Relaxed crystal structures

MgSb2 (I4122), relaxed in r2SCANh:
{"group": "I4_122", "cell": {"a": 8.654, "c": 4.991}, "sites": [["Mg", "4a", 0, 0, 0], ["Sb", "8f", 0.4581, 0.25, 0.125]]}

MgSb (Pbca), relaxed in r2SCAN+rVV10:
{"group": "Pbca", "cell": {"a": 6.298, "b": 8.443, "c": 8.469}, "sites": [["Mg", "8c", 0.4706, 0.1228, 0.8562], ["Sb", "8c", 0.154, 0.0742, 0.0985]]}

Mg2CdSb6 (I4122), relaxed in r2SCAN+rVV10:
{"group": "I4_122", "cell": {"a": 8.604, "c": 15.027}, "sites": [["Cd", "4a", 0, 0, 0], ["Mg", "8c", 0, 0, 0.3316], ["Sb", "8f", 0.0435, 0.25, 0.125], ["Sb", "16g", 0.038, 0.2477, 0.4579]]}

MgBeSb4 (F222), relaxed in r2SCAN+rVV10:
{"group": "F222", "cell": {"a": 11.507, "b": 11.873, "c": 4.7}, "sites": [["Be", "4a", 0, 0, 0], ["Mg", "4c", 0.25, 0.25, 0.25], ["Sb", "16k", 0.1324, 0.1042, 0.6525]]}

MgCdSb4 (C2), relaxed in r2SCAN+rVV10:
{"group": "I2", "cell": {"a": 8.603, "b": 15.059, "c": 8.619, "beta": 90.16}, "sites": [["Mg", "2a", 0, 0, 0], ["Cd", "2b", 0.5, 0.2501, 0], ["Mg", "2a", 0, 0.3369, 0], ["Mg", "2b", 0.5, 0.587, 0], ["Cd", "2a", 0, 0.6707, 0], ["Cd", "2b", 0.5, 0.921, 0], ["Sb", "4c", 0.2474, 0.1269, 0.041], ["Sb", "4c", 0.0405, 0.8766, 0.2526], ["Sb", "4c", 0.2512, 0.4612, 0.0374], ["Sb", "4c", 0.0372, 0.211, 0.2482], ["Sb", "4c", 0.2514, 0.7947, 0.0435], ["Sb", "4c", 0.0434, 0.5443, 0.2476]]}

MgCdSb4 (P21), relaxed in r2SCAN+rVV10:
{"group": "P2_1", "cell": {"a": 6.172, "b": 6.192, "c": 11.145, "beta": 89.77}, "sites": [["Mg", "2a", 0.1029, 0.26, 0.1471], ["Cd", "2a", 0.3882, 0.2546, 0.6484], ["Sb", "2a", 0.4246, 0.5889, 0.1421], ["Sb", "2a", 0.2408, 0.9183, 0.9979], ["Sb", "2a", 0.0719, 0.582, 0.6414], ["Sb", "2a", 0.2614, 0.9109, 0.4979]]}
